Relaxed structures from a DFT study of a vacancy of N in AlN (P63mc)

They can include metastable forms and reference structures, such as a clean host or a free molecule. Learned potentials proposed many of the starting structures, and made any amorphous part.

A periodic cell (Al150N149, charge +1), relaxed in HSE06:
299
Lattice="15.5237 0 0 -7.7618 13.4439 0 0 0 14.9044" pbc="T T T"
Al -0.001 1.793 -0.001
Al 3.104 1.792 0
Al 6.209 1.791 0.001
Al 9.313 1.791 0.001
Al 12.418 1.792 0
Al -1.553 4.482 0
Al 1.551 4.482 0
Al 4.655 4.481 0.003
Al 7.761 4.481 0.01
Al 10.867 4.481 0.003
Al -3.104 7.171 0.001
Al -0.001 7.171 -0.001
Al 3.103 7.171 0.001
Al 6.208 7.171 0.01
Al 9.314 7.171 0.01
Al -4.656 9.86 0.001
Al -1.552 9.86 -0.001
Al 1.551 9.86 -0.001
Al 4.655 9.86 0.001
Al 7.761 9.86 0.003
Al -6.21 12.549 0
Al -3.105 12.548 -0.001
Al -0.001 12.547 -0.001
Al 3.103 12.548 -0.001
Al 6.208 12.549 0
N -0.001 1.793 1.897
N 3.104 1.793 1.897
N 6.209 1.794 1.899
N 9.313 1.794 1.899
N 12.418 1.793 1.897
N -1.553 4.482 1.897
N 1.552 4.482 1.897
N 4.657 4.482 1.901
N 7.761 4.483 1.907
N 10.865 4.482 1.901
N -3.107 7.17 1.899
N -0.001 7.17 1.897
N 3.105 7.17 1.899
N 6.21 7.17 1.907
N 9.312 7.17 1.907
N -4.659 9.859 1.899
N -1.553 9.859 1.897
N 1.552 9.859 1.897
N 4.657 9.859 1.899
N 7.761 9.858 1.901
N -6.21 12.548 1.897
N -3.106 12.548 1.897
N -0.001 12.548 1.897
N 3.104 12.548 1.897
N 6.209 12.548 1.897
Al 1.551 0.897 2.482
Al 4.655 0.896 2.483
Al 7.761 0.895 2.484
Al 10.867 0.896 2.483
Al 13.971 0.897 2.482
Al -0.001 3.585 2.482
Al 3.102 3.584 2.483
Al 6.207 3.583 2.486
Al 9.315 3.583 2.486
Al 12.42 3.584 2.483
Al -1.552 6.274 2.483
Al 1.55 6.274 2.483
Al 4.653 6.274 2.486
Al 7.761 6.274 2.492
Al 10.869 6.274 2.486
Al -3.104 8.964 2.484
Al -0.001 8.963 2.483
Al 3.103 8.964 2.484
Al 6.208 8.966 2.486
Al 9.314 8.966 2.486
Al -4.658 11.653 2.483
Al -1.553 11.652 2.483
Al 1.551 11.652 2.483
Al 4.656 11.653 2.483
Al 7.761 11.654 2.483
N 1.551 0.897 4.38
N 4.656 0.897 4.382
N 7.761 0.897 4.383
N 10.866 0.897 4.382
N 13.971 0.897 4.38
N -0.001 3.585 4.38
N 3.103 3.585 4.381
N 6.208 3.585 4.387
N 9.314 3.585 4.387
N 12.419 3.585 4.381
N -1.553 6.274 4.382
N 1.551 6.274 4.382
N 4.656 6.274 4.388
N 7.761 6.274 4.402
N 10.866 6.274 4.387
N -3.106 8.963 4.383
N -0.001 8.963 4.381
N 3.104 8.963 4.383
N 6.208 8.963 4.388
N 9.314 8.963 4.388
N -4.658 11.652 4.382
N -1.553 11.652 4.381
N 1.552 11.652 4.381
N 4.656 11.652 4.382
N 7.761 11.652 4.381
Al -0.001 1.793 4.965
Al 3.103 1.792 4.965
Al 6.208 1.788 4.966
Al 9.314 1.788 4.966
Al 12.419 1.792 4.965
Al -1.552 4.481 4.965
Al 1.55 4.481 4.965
Al 4.652 4.479 4.965
Al 7.761 4.473 4.957
Al 10.87 4.479 4.965
Al -3.101 7.172 4.966
Al -0.001 7.171 4.966
Al 3.099 7.172 4.966
Al 6.201 7.175 4.957
Al 9.321 7.175 4.957
Al -4.654 9.863 4.966
Al -1.552 9.86 4.966
Al 1.55 9.86 4.966
Al 4.653 9.863 4.966
Al 7.761 9.865 4.965
Al -6.21 12.55 4.965
Al -3.105 12.548 4.966
Al -0.001 12.546 4.966
Al 3.103 12.548 4.966
Al 6.208 12.55 4.965
N -0.001 1.793 6.864
N 3.104 1.793 6.865
N 6.209 1.794 6.867
N 9.313 1.794 6.867
N 12.418 1.793 6.865
N -1.553 4.482 6.865
N 1.552 4.482 6.865
N 4.656 4.481 6.866
N 7.761 4.482 6.88
N 10.866 4.481 6.866
N -3.107 7.17 6.867
N -0.001 7.171 6.865
N 3.105 7.17 6.867
N 6.209 7.17 6.88
N 9.313 7.17 6.88
N -4.659 9.858 6.867
N -1.553 9.859 6.865
N 1.552 9.859 6.865
N 4.657 9.858 6.867
N 7.761 9.86 6.866
N -6.21 12.548 6.865
N -3.105 12.548 6.865
N -0.001 12.548 6.865
N 3.104 12.548 6.865
N 6.208 12.548 6.865
Al 1.551 0.897 7.449
Al 4.654 0.895 7.449
Al 7.761 0.894 7.449
Al 10.868 0.895 7.449
Al 13.971 0.897 7.449
Al -0.001 3.584 7.449
Al 3.099 3.583 7.449
Al 6.198 3.58 7.445
Al 9.324 3.58 7.445
Al 12.423 3.583 7.449
Al -1.551 6.273 7.449
Al 1.549 6.273 7.449
Al 4.646 6.268 7.445
Al 7.761 6.274 7.352
Al 10.876 6.268 7.445
Al -3.103 8.964 7.449
Al -0.001 8.963 7.45
Al 3.102 8.964 7.449
Al 6.209 8.975 7.445
Al 9.313 8.975 7.445
Al -4.658 11.655 7.449
Al -1.553 11.652 7.45
Al 1.551 11.652 7.45
Al 4.656 11.655 7.449
Al 7.761 11.657 7.449
N 1.551 0.897 9.348
N 4.656 0.899 9.348
N 7.761 0.9 9.349
N 10.866 0.899 9.348
N 13.971 0.897 9.348
N -0.001 3.585 9.348
N 3.105 3.586 9.348
N 6.21 3.597 9.346
N 9.312 3.597 9.346
N 12.417 3.586 9.348
N -1.556 6.273 9.348
N 1.554 6.273 9.348
N 4.667 6.27 9.346
N 10.855 6.27 9.346
N -3.109 8.961 9.349
N -0.001 8.962 9.348
N 3.107 8.961 9.349
N 6.218 8.956 9.346
N 9.304 8.956 9.346
N -4.66 11.65 9.348
N -1.554 11.652 9.348
N 1.552 11.652 9.348
N 4.659 11.65 9.348
N 7.761 11.65 9.348
Al -0.001 1.793 9.935
Al 3.101 1.792 9.936
Al 6.207 1.785 9.937
Al 9.315 1.785 9.937
Al 12.421 1.792 9.936
Al 7.761 4.432 9.948
Al -1.551 4.48 9.936
Al 1.549 4.48 9.936
Al 4.648 4.477 9.941
Al 10.874 4.477 9.941
Al -3.098 7.173 9.937
Al -0.001 7.171 9.935
Al 3.096 7.173 9.937
Al 6.166 7.195 9.948
Al 9.356 7.195 9.948
Al -4.652 9.865 9.937
Al -1.552 9.86 9.935
Al 1.55 9.86 9.935
Al 4.65 9.865 9.937
Al 7.761 9.869 9.941
Al -3.105 12.548 9.935
Al -0.001 12.546 9.935
Al 3.104 12.548 9.935
Al -6.211 12.551 9.936
Al 6.209 12.551 9.936
N -0.001 1.793 11.832
N 3.104 1.793 11.833
N 6.21 1.797 11.831
N 9.312 1.797 11.831
N 12.418 1.793 11.833
N -1.554 4.482 11.833
N 1.552 4.482 11.833
N 4.657 4.482 11.833
N 7.761 4.492 11.821
N 10.865 4.482 11.833
N -3.11 7.169 11.831
N -0.001 7.17 11.832
N 3.108 7.169 11.831
N 6.218 7.165 11.821
N 9.304 7.165 11.821
N -4.661 9.856 11.831
N -1.554 9.859 11.832
N 1.553 9.859 11.832
N 4.66 9.856 11.831
N 7.761 9.858 11.833
N -6.21 12.547 11.833
N -3.106 12.548 11.832
N -0.001 12.549 11.832
N 3.104 12.548 11.832
N 6.209 12.547 11.833
Al 1.551 0.897 12.42
Al 4.655 0.896 12.421
Al 7.761 0.895 12.422
Al 10.867 0.896 12.421
Al 13.971 0.897 12.42
Al -0.001 3.585 12.42
Al 3.1 3.583 12.422
Al 6.202 3.583 12.426
Al 9.32 3.583 12.426
Al 12.422 3.583 12.422
Al -1.552 6.273 12.421
Al 1.55 6.273 12.421
Al 4.651 6.269 12.426
Al 7.761 6.274 12.433
Al 10.871 6.269 12.426
Al -3.105 8.964 12.422
Al -0.001 8.963 12.42
Al 3.103 8.964 12.422
Al 6.21 8.97 12.426
Al 9.312 8.97 12.426
Al -4.658 11.653 12.421
Al -1.553 11.652 12.42
Al 1.551 11.652 12.42
Al 4.656 11.653 12.421
Al 7.761 11.656 12.422
N 1.552 0.896 14.317
N 4.657 0.898 14.317
N 7.761 0.898 14.317
N 10.865 0.898 14.317
N 13.97 0.896 14.317
N -0.001 3.586 14.317
N 3.106 3.586 14.318
N 6.212 3.588 14.318
N 9.31 3.588 14.318
N 12.416 3.586 14.318
N -1.555 6.275 14.317
N 1.553 6.275 14.317
N 4.66 6.276 14.318
N 7.761 6.274 14.32
N 10.862 6.276 14.318
N -3.106 8.962 14.317
N -0.001 8.963 14.317
N 3.105 8.962 14.317
N 6.209 8.959 14.318
N 9.313 8.959 14.318
N 7.761 11.65 14.318
N -4.658 11.65 14.317
N -1.553 11.652 14.317
N 1.552 11.652 14.317
N 4.657 11.65 14.317

A periodic cell (Al150N149, net moment 1 μB), relaxed in HSE06:
299
Lattice="15.5237 0 0 -7.7618 13.4439 0 0 0 14.9044" pbc="T T T"
Al 0 1.794 0.002
Al 3.107 1.797 0.001
Al 6.21 1.801 0.007
Al 9.315 1.794 0.002
Al 12.418 1.793 0
Al -1.552 4.482 0.002
Al 1.553 4.482 0.002
Al 4.661 4.495 0.008
Al 0.004 7.171 0.001
Al 3.118 7.167 0.007
Al -1.549 9.86 0.002
Al 1.559 9.856 0.007
Al 0.002 12.549 0.005
Al 3.106 12.548 0.002
Al -3.102 12.551 0.002
N 6.269 7.205 1.831
N -0.001 1.793 1.9
N 3.108 1.8 1.897
N 6.207 1.81 1.91
N 9.313 1.794 1.899
N 12.417 1.792 1.898
N -1.553 4.481 1.9
N 1.551 4.481 1.897
N 4.658 4.515 1.921
N 7.761 4.485 1.896
N 10.866 4.483 1.897
N -3.097 7.172 1.896
N 0.008 7.17 1.897
N 3.133 7.155 1.921
N 9.332 7.176 1.888
N 1.566 9.849 1.909
N -4.649 9.864 1.894
N -1.545 9.861 1.9
N 4.659 9.857 1.896
N 7.775 9.872 1.888
N 3.105 12.547 1.899
N 6.21 12.547 1.897
N -6.204 12.554 1.896
N -3.1 12.554 1.9
N 0.003 12.55 1.904
Al 1.554 0.901 2.484
Al 4.657 0.903 2.487
Al 7.759 0.903 2.487
Al 10.865 0.896 2.485
Al 13.97 0.896 2.484
Al -0.001 3.585 2.488
Al 3.103 3.593 2.486
Al 6.202 3.608 2.503
Al 9.312 3.587 2.483
Al 12.418 3.585 2.484
Al -1.547 6.274 2.484
Al 1.558 6.269 2.486
Al 4.742 6.324 2.479
Al 7.781 6.28 2.465
Al 10.875 6.276 2.481
Al 3.12 8.946 2.503
Al -3.099 8.964 2.483
Al 0.005 8.96 2.487
Al 6.224 8.977 2.465
Al 9.322 8.968 2.476
Al 1.556 11.646 2.487
Al 4.657 11.649 2.483
Al -4.653 11.656 2.483
Al -1.55 11.653 2.486
Al 7.767 11.659 2.481
N 1.545 0.89 4.382
N 4.654 0.898 4.385
N 7.75 0.907 4.385
N 10.859 0.893 4.383
N 13.965 0.892 4.382
N -0.008 3.581 4.386
N 3.078 3.557 4.375
N 6.158 3.637 4.403
N 9.3 3.587 4.382
N 12.411 3.583 4.382
N -1.561 6.272 4.382
N 1.516 6.265 4.375
N 7.782 6.275 4.364
N 10.868 6.274 4.379
N 3.124 8.894 4.403
N -3.102 8.964 4.381
N 0 8.96 4.385
N 6.221 8.982 4.364
N 9.32 8.966 4.375
N 1.555 11.636 4.385
N 4.651 11.64 4.382
N -4.655 11.654 4.381
N -1.552 11.652 4.383
N 7.763 11.654 4.379
Al 6.205 7.169 4.871
Al -0.006 1.789 4.969
Al 3.096 1.78 4.972
Al 6.192 1.815 4.972
Al 9.308 1.794 4.969
Al 12.413 1.79 4.968
Al -1.559 4.479 4.969
Al 1.548 4.479 4.974
Al 4.56 4.527 5.015
Al 7.747 4.49 4.967
Al 10.859 4.481 4.965
Al 3.097 7.064 5.014
Al -3.107 7.171 4.968
Al -0.015 7.17 4.972
Al 9.321 7.176 4.963
Al 1.563 9.834 4.972
Al 4.657 9.843 4.967
Al -4.653 9.862 4.965
Al -1.55 9.86 4.969
Al 7.771 9.864 4.964
Al -6.21 12.546 4.968
Al -3.103 12.55 4.969
Al 0 12.548 4.968
Al 3.103 12.543 4.969
Al 6.205 12.542 4.965
N 6.177 7.152 6.797
N -0.005 1.788 6.868
N 3.097 1.786 6.871
N 6.206 1.79 6.868
N 9.311 1.792 6.867
N 12.415 1.791 6.866
N -1.559 4.48 6.868
N 1.545 4.477 6.875
N 4.65 4.457 6.908
N 7.756 4.479 6.863
N 10.861 4.481 6.863
N -3.111 7.17 6.866
N -0.01 7.168 6.87
N 3.08 7.177 6.907
N 9.305 7.17 6.86
N -4.659 9.858 6.863
N -1.554 9.859 6.868
N 1.548 9.858 6.868
N 4.651 9.856 6.863
N 7.757 9.852 6.86
N -6.213 12.543 6.866
N -3.106 12.547 6.868
N -0.001 12.547 6.865
N 3.102 12.546 6.867
N 6.206 12.544 6.863
Al 9.31 3.585 7.45
Al 4.636 6.262 7.442
Al 7.744 6.273 7.427
Al 10.859 6.273 7.449
Al 6.2 8.949 7.427
Al 9.312 8.962 7.447
Al 4.655 11.648 7.45
Al 7.757 11.647 7.449
Al 1.546 0.891 7.455
Al 4.654 0.896 7.456
Al 7.759 0.895 7.452
Al 10.863 0.895 7.452
Al 13.966 0.893 7.451
Al -0.008 3.581 7.455
Al 3.09 3.573 7.471
Al 6.21 3.576 7.46
Al 12.413 3.583 7.451
Al -1.561 6.272 7.455
Al 1.535 6.268 7.47
Al -3.107 8.963 7.452
Al -0.003 8.961 7.456
Al 3.097 8.968 7.46
Al -4.659 11.65 7.452
Al -1.553 11.651 7.453
Al 1.549 11.65 7.452
N 13.968 0.895 9.35
N 9.312 3.585 9.348
N 12.415 3.584 9.349
N 4.656 6.273 9.345
N 7.752 6.276 9.331
N 10.863 6.273 9.346
N -3.106 8.963 9.35
N 6.206 8.954 9.331
N 9.314 8.963 9.343
N 7.759 11.65 9.346
N -4.658 11.651 9.35
N 4.655 11.65 9.348
N 1.549 0.894 9.353
N 4.655 0.896 9.354
N 7.76 0.895 9.351
N 10.864 0.895 9.351
N -0.005 3.583 9.354
N 3.096 3.58 9.364
N 6.211 3.581 9.356
N -1.556 6.273 9.353
N 1.544 6.269 9.364
N -0.002 8.962 9.354
N 3.101 8.966 9.356
N -1.553 11.651 9.352
N 1.55 11.651 9.351
Al -0.004 1.79 9.938
Al 3.102 1.789 9.944
Al 6.209 1.791 9.941
Al 9.311 1.792 9.936
Al 12.416 1.791 9.936
Al -1.557 4.48 9.938
Al 1.546 4.478 9.947
Al 4.655 4.479 9.932
Al 7.76 4.482 9.93
Al 10.864 4.481 9.934
Al -3.108 7.17 9.935
Al -0.005 7.17 9.943
Al 3.102 7.17 9.931
Al 6.204 7.168 9.932
Al 9.309 7.17 9.924
Al -4.658 9.859 9.934
Al -1.553 9.859 9.938
Al 1.55 9.86 9.941
Al 4.656 9.857 9.929
Al 7.759 9.856 9.924
Al -6.212 12.545 9.935
Al -3.106 12.547 9.938
Al -0.001 12.548 9.939
Al 3.103 12.546 9.936
Al 6.207 12.546 9.934
N -0.001 1.792 11.836
N 3.105 1.793 11.841
N 6.21 1.793 11.839
N 9.313 1.793 11.835
N 12.418 1.792 11.834
N -1.554 4.481 11.836
N 1.551 4.481 11.844
N 4.657 4.482 11.832
N 7.762 4.481 11.828
N 10.866 4.481 11.832
N -3.104 7.171 11.833
N 0 7.171 11.841
N 3.105 7.17 11.832
N 6.212 7.172 11.83
N 9.316 7.171 11.822
N -4.655 9.86 11.831
N -1.551 9.86 11.836
N 1.553 9.859 11.839
N 4.657 9.86 11.827
N 7.764 9.861 11.822
N -6.209 12.549 11.833
N -3.104 12.549 11.836
N 0.001 12.549 11.838
N 3.104 12.547 11.835
N 6.209 12.548 11.832
Al 1.552 0.897 12.422
Al 4.658 0.897 12.425
Al 7.761 0.897 12.425
Al 10.865 0.896 12.42
Al 13.97 0.896 12.42
Al -0.002 3.584 12.424
Al 3.107 3.587 12.424
Al 6.209 3.588 12.419
Al 9.314 3.586 12.418
Al 12.418 3.585 12.42
Al -1.553 6.274 12.422
Al 1.555 6.276 12.424
Al 4.657 6.275 12.414
Al 7.768 6.273 12.407
Al 10.867 6.275 12.415
Al -3.104 8.963 12.419
Al 0.001 8.964 12.425
Al 3.106 8.961 12.419
Al 6.211 8.97 12.407
Al 9.315 8.964 12.411
Al -4.656 11.653 12.419
Al -1.552 11.652 12.423
Al 1.552 11.651 12.425
Al 4.657 11.652 12.418
Al 7.762 11.653 12.415
N 1.554 0.901 14.319
N 4.66 0.9 14.323
N 7.76 0.899 14.324
N 10.866 0.896 14.319
N 13.971 0.897 14.319
N 0.001 3.586 14.32
N 3.112 3.592 14.325
N 6.208 3.592 14.321
N 9.315 3.585 14.317
N 12.419 3.585 14.319
N -1.548 6.274 14.319
N 1.561 6.277 14.325
N 4.667 6.28 14.312
N 7.778 6.271 14.299
N 10.873 6.275 14.313
N -3.101 8.964 14.317
N 0.004 8.964 14.323
N 3.109 8.959 14.321
N 6.215 8.978 14.299
N 9.319 8.966 14.309
N 1.554 11.65 14.324
N -4.654 11.655 14.317
N -1.55 11.653 14.321
N 4.657 11.653 14.317
N 7.765 11.657 14.313
Al 7.764 4.484 14.901
Al 10.867 4.483 14.902
Al -3.1 7.171 14.903
Al 6.231 7.183 14.859
Al 9.323 7.173 14.895
Al -4.653 9.862 14.901
Al 4.66 9.86 14.901
Al 7.768 9.865 14.895
Al 6.211 12.548 14.902
Al -6.207 12.552 14.903

A periodic cell (Al150N149, charge -1), relaxed in HSE06:
299
Lattice="15.5237 0 0 -7.7618 13.4439 0 0 0 14.9044" pbc="T T T"
Al 0.002 1.795 0.007
Al 3.11 1.803 0.004
Al 6.209 1.811 0.016
Al 9.315 1.796 0.006
Al 12.419 1.793 0.005
Al -1.549 4.482 0.007
Al 1.559 4.485 0.005
Al 4.664 4.508 0.015
Al 10.867 4.484 0.001
Al -3.098 7.171 0.001
Al 0.012 7.17 0.004
Al 3.131 7.163 0.015
Al -1.545 9.86 0.007
Al 1.568 9.85 0.016
Al 3.107 12.547 0.006
Al 6.212 12.547 0.001
Al -6.205 12.554 0.001
Al -3.1 12.554 0.007
Al 0.004 12.55 0.012
N 6.322 7.236 1.753
N 0 1.794 1.904
N 3.11 1.804 1.896
N 6.207 1.822 1.918
N 9.314 1.796 1.903
N 12.417 1.792 1.902
N -1.551 4.481 1.904
N 1.552 4.482 1.897
N 4.659 4.533 1.915
N 7.761 4.488 1.893
N 10.867 4.483 1.899
N 3.15 7.146 1.915
N -3.092 7.173 1.897
N 0.012 7.169 1.896
N 9.344 7.178 1.882
N 1.577 9.842 1.918
N -4.644 9.867 1.894
N -1.541 9.861 1.904
N 4.662 9.855 1.893
N 7.784 9.881 1.882
N 3.107 12.546 1.903
N 6.211 12.548 1.899
N -6.201 12.558 1.897
N -3.097 12.557 1.904
N 0.007 12.552 1.91
Al 1.559 0.906 2.489
Al 4.658 0.911 2.493
Al 7.756 0.909 2.493
Al 10.864 0.895 2.489
Al 13.971 0.896 2.488
Al 0.006 3.589 2.497
Al 3.115 3.606 2.494
Al 6.188 3.633 2.523
Al 9.306 3.592 2.486
Al 12.418 3.586 2.488
Al -1.54 6.275 2.489
Al 1.575 6.273 2.494
Al 7.779 6.29 2.46
Al 10.878 6.278 2.484
Al 4.818 6.367 2.526
Al 3.136 8.92 2.523
Al -3.095 8.965 2.485
Al 0.013 8.956 2.493
Al 6.232 8.97 2.46
Al 9.324 8.968 2.474
Al 1.56 11.64 2.493
Al 4.659 11.642 2.486
Al -4.651 11.659 2.485
Al -1.548 11.655 2.491
Al 7.771 11.66 2.484
N 1.543 0.884 4.386
N 4.654 0.896 4.39
N 7.744 0.911 4.39
N 10.857 0.891 4.387
N 13.963 0.89 4.386
N 3.066 3.533 4.374
N -0.009 3.58 4.394
N 9.295 3.586 4.384
N 12.409 3.581 4.386
N 6.133 3.658 4.423
N -1.568 6.272 4.386
N 1.488 6.266 4.374
N 7.808 6.278 4.36
N 10.874 6.276 4.381
N 3.129 8.86 4.423
N -3.099 8.965 4.384
N -0.002 8.96 4.39
N 6.236 9.001 4.36
N 9.328 8.971 4.373
N 1.556 11.629 4.39
N 4.649 11.635 4.384
N -4.652 11.655 4.384
N -1.551 11.653 4.387
N 7.767 11.657 4.381
Al 6.156 7.14 4.774
Al -0.005 1.789 4.971
Al 3.094 1.778 4.976
Al 6.182 1.835 4.976
Al 9.304 1.796 4.971
Al 12.411 1.788 4.97
Al -1.558 4.479 4.971
Al 1.562 4.487 4.98
Al 7.732 4.5 4.964
Al 10.853 4.483 4.964
Al -3.108 7.171 4.97
Al -0.018 7.169 4.976
Al 9.322 7.178 4.961
Al 1.575 9.815 4.976
Al 4.659 9.824 4.964
Al -4.65 9.863 4.965
Al -1.546 9.861 4.973
Al 7.772 9.862 4.961
Al -6.21 12.545 4.97
Al 0.001 12.549 4.969
Al 3.102 12.537 4.971
Al 6.204 12.536 4.964
Al -3.1 12.552 4.973
Al 4.49 4.595 5.064
Al 3.119 6.969 5.064
N 6.158 7.141 6.758
N -0.009 1.784 6.872
N 3.09 1.773 6.877
N 6.208 1.779 6.873
N 9.31 1.79 6.869
N 12.412 1.789 6.869
N -1.564 4.478 6.872
N 1.538 4.473 6.887
N 7.753 4.474 6.864
N 10.859 4.48 6.864
N -3.117 7.17 6.869
N -0.025 7.167 6.877
N 9.302 7.17 6.86
N 7.755 9.849 6.86
N -4.659 9.858 6.865
N -1.556 9.859 6.872
N 1.54 9.864 6.873
N 4.646 9.856 6.864
N -6.216 12.537 6.869
N -3.107 12.545 6.872
N -0.003 12.546 6.868
N 3.101 12.546 6.869
N 6.204 12.542 6.864
N 4.646 4.41 6.966
N 3.037 7.196 6.966
Al 9.305 3.586 7.447
Al 4.609 6.246 7.397
Al 7.723 6.275 7.403
Al 10.852 6.272 7.447
Al 6.191 8.929 7.403
Al 9.309 8.96 7.442
Al 4.654 11.644 7.447
Al 7.753 11.64 7.447
Al 1.541 0.884 7.458
Al 4.652 0.895 7.458
Al 7.757 0.892 7.453
Al 10.861 0.893 7.454
Al 13.964 0.89 7.452
Al -0.012 3.579 7.457
Al 3.081 3.559 7.486
Al 6.209 3.565 7.468
Al 12.409 3.582 7.452
Al -1.568 6.271 7.458
Al 1.518 6.267 7.486
Al -3.109 8.962 7.453
Al -0.004 8.959 7.458
Al 3.087 8.973 7.468
Al -4.66 11.649 7.453
Al -1.554 11.651 7.456
Al 1.546 11.65 7.453
N 9.313 3.583 9.346
N 4.651 6.271 9.33
N 7.749 6.275 9.318
N 10.861 6.271 9.345
N 6.204 8.951 9.318
N 9.315 8.963 9.339
N 7.757 11.649 9.345
N 4.654 11.652 9.346
N 1.545 0.889 9.358
N 4.653 0.894 9.359
N 7.76 0.892 9.354
N 10.862 0.894 9.353
N 13.965 0.893 9.351
N -0.013 3.578 9.358
N 3.083 3.571 9.379
N 6.218 3.572 9.366
N 12.413 3.582 9.351
N -1.563 6.271 9.358
N 1.529 6.262 9.379
N -3.107 8.962 9.352
N -0.004 8.961 9.359
N 3.097 8.977 9.365
N -4.659 11.65 9.352
N -1.554 11.651 9.356
N 1.547 11.652 9.354
Al -0.007 1.788 9.941
Al 6.209 1.788 9.945
Al 9.31 1.792 9.937
Al 12.414 1.79 9.938
Al -1.56 4.478 9.941
Al 4.653 4.478 9.911
Al 7.759 4.482 9.922
Al 10.862 4.48 9.934
Al -3.113 7.169 9.936
Al 3.1 7.168 9.911
Al 6.196 7.162 9.914
Al 9.304 7.168 9.912
Al -4.66 9.858 9.934
Al -1.554 9.858 9.941
Al 1.548 9.861 9.945
Al 4.656 9.856 9.922
Al 7.755 9.851 9.912
Al -6.215 12.542 9.936
Al -3.106 12.547 9.941
Al -0.001 12.547 9.943
Al 3.102 12.544 9.937
Al 6.205 12.545 9.933
Al 3.098 1.784 9.95
Al 1.539 4.474 9.954
Al -0.011 7.169 9.95
N -0.002 1.791 11.839
N 3.105 1.789 11.847
N 6.21 1.79 11.843
N 9.313 1.792 11.837
N 12.417 1.792 11.837
N -1.555 4.48 11.839
N 1.548 4.479 11.849
N 4.657 4.48 11.818
N 7.765 4.479 11.819
N 10.866 4.481 11.832
N -3.104 7.171 11.834
N -0.003 7.173 11.847
N 3.103 7.171 11.818
N 6.214 7.173 11.815
N 9.319 7.172 11.81
N -4.654 9.861 11.831
N -1.551 9.86 11.84
N 1.55 9.861 11.842
N 4.656 9.863 11.819
N 7.766 9.863 11.81
N -6.209 12.548 11.834
N -3.103 12.548 11.84
N 0.001 12.548 11.843
N 3.103 12.547 11.837
N 6.208 12.548 11.832
Al 1.551 0.896 12.426
Al 4.659 0.897 12.43
Al 7.76 0.898 12.431
Al 10.864 0.895 12.424
Al 13.97 0.895 12.424
Al -0.002 3.584 12.429
Al 3.11 3.589 12.422
Al 6.207 3.591 12.413
Al 9.312 3.586 12.419
Al 12.417 3.585 12.424
Al -1.553 6.273 12.426
Al 1.558 6.277 12.422
Al 4.656 6.273 12.397
Al 7.771 6.271 12.39
Al 10.866 6.275 12.414
Al -3.104 8.963 12.422
Al 0.002 8.964 12.43
Al 3.108 8.958 12.413
Al 6.211 8.972 12.39
Al 9.314 8.963 12.405
Al 1.553 11.65 12.431
Al 4.657 11.649 12.419
Al -4.656 11.652 12.422
Al -1.551 11.652 12.428
Al 7.762 11.651 12.414
N 1.555 0.903 14.322
N 4.663 0.902 14.327
N 7.76 0.9 14.33
N 10.866 0.896 14.322
N 13.972 0.898 14.322
N 0.002 3.586 14.324
N 3.115 3.595 14.322
N 6.208 3.595 14.314
N 9.316 3.585 14.317
N 12.42 3.585 14.322
N -1.546 6.274 14.322
N 1.566 6.278 14.321
N 4.673 6.283 14.288
N 7.791 6.266 14.272
N 10.876 6.275 14.311
N -3.098 8.965 14.319
N 0.007 8.966 14.327
N 3.113 8.957 14.314
N 6.217 8.993 14.272
N 9.321 8.967 14.303
N 1.555 11.648 14.33
N -4.652 11.656 14.319
N -1.549 11.654 14.326
N 4.658 11.654 14.317
N 7.768 11.66 14.311
Al 6.244 7.19 14.819
Al 7.762 4.488 14.899
Al 9.322 7.173 14.893
Al -4.652 9.862 14.902
Al 4.662 9.856 14.899
Al 7.768 9.864 14.893
